Relaxed structures from a DFT study of the gas-phase silylation CoCp(CO)2 + SiH4 → Co(SiH3)(CO)2 + CpH

They can include metastable forms and fragments. Learned potentials proposed many of the starting structures.

A free molecule (2 C, 1 Co, 3 H, 2 O and 1 Si atoms, triplet), relaxed in ωB97X-D3(BJ):
9
pbc="F F F"
Co 0.545 -0.467 0.222
C 1.922 -1.62 0.844
O 2.743 -2.304 1.221
C 0.092 -1.118 -1.507
O -0.298 -1.368 -2.543
Si -0.957 1.369 0.415
H -2.399 0.968 0.312
H -0.779 2.399 -0.661
H -0.869 2.141 1.697

A free molecule (2 C, 1 Co, 3 H, 2 O and 1 Si atoms, singlet), relaxed in ωB97X-D3(BJ):
9
pbc="F F F"
Co -0.3 0.23 0.176
C -1.511 1.543 0.425
O -2.275 2.373 0.579
C -0.446 -0.661 1.669
O -0.505 -1.274 2.633
Si 1.179 -0.734 -0.985
H 0.958 -1.731 -2.072
H 2.622 -0.369 -1.08
H 0.28 0.623 -1.345

The products' complex (7 C, 1 Co, 9 H, 2 O and 1 Si atoms, singlet), relaxed in ωB97X-D3(BJ):
20
pbc="F F F"
Co 0.536 -0.236 0.078
C -0.642 0.229 1.664
H -0.207 0.533 2.617
C -0.983 -1.084 1.275
H -0.888 -1.947 1.936
C -1.951 -1.008 0.1
H -3.007 -0.892 0.419
C -1.363 0.257 -0.508
H -1.631 0.639 -1.495
C -0.879 1.094 0.539
H -0.711 2.171 0.506
C 2.082 -0.14 0.939
O 3.076 -0.094 1.501
C 0.741 -1.571 -1.077
O 0.887 -2.399 -1.849
Si 1.536 1.288 -1.253
H 0.578 1.735 -2.307
H 1.976 2.529 -0.548
H 2.744 0.773 -1.963
H -1.896 -1.875 -0.574
